Relaxed crystal structures

Ti4TaAl3 (I4/mcm), relaxed in r2SCAN:
{"group": "I4/mcm", "cell": {"a": 10.312, "c": 5.103}, "sites": [["Ti", "16k", 0.076, 0.2275, 0], ["Ta", "4b", 0, 0.5, 0.25], ["Al", "4a", 0, 0, 0.25], ["Al", "8h", 0.1666, 0.6666, 0]]}

ScZr9Al2 (P4/mmm), relaxed in r2SCAN:
{"group": "P4/mmm", "cell": {"a": 4.436, "c": 13.317}, "sites": [["Sc", "1a", 0, 0, 0], ["Zr", "1c", 0.5, 0.5, 0], ["Zr", "2e", 0, 0.5, 0.5], ["Zr", "2h", 0.5, 0.5, 0.3391], ["Zr", "4i", 0, 0.5, 0.1746], ["Al", "2g", 0, 0, 0.3365]]}

Ba3ZnAl4 (Pmmn), relaxed in r2SCAN:
{"group": "Pmmn", "origin": 2, "cell": {"a": 6.22, "b": 12.941, "c": 6.259}, "sites": [["Ba", "2a", 0.25, 0.25, 0.0268], ["Ba", "4e", 0.25, 0.5034, 0.6904], ["Zn", "2b", 0.25, 0.75, 0.8213], ["Al", "4e", 0.25, 0.6439, 0.1898], ["Al", "4f", 0.5094, 0.25, 0.5237]]}

Ba3ZnAl4 (P63mc), relaxed in r2SCAN:
{"group": "P6_3mc", "cell": {"a": 6.251, "c": 13.823}, "sites": [["Ba", "2a", 0, 0, 0], ["Ba", "2b", "1/3", "2/3", 0.6215], ["Ba", "2b", "1/3", "2/3", 0.881], ["Zn", "2b", "1/3", "2/3", 0.1311], ["Al", "2b", "1/3", "2/3", 0.3714], ["Al", "6c", 0.1432, 0.8568, 0.2472]]}

Ti5Al3 (I4/mcm), relaxed in r2SCAN:
{"group": "I4/mcm", "cell": {"a": 10.436, "c": 4.931}, "sites": [["Ti", "16k", 0.0747, 0.2246, 0], ["Ti", "4b", 0, 0.5, 0.25], ["Al", "4a", 0, 0, 0.25], ["Al", "8h", 0.1666, 0.6666, 0]]}
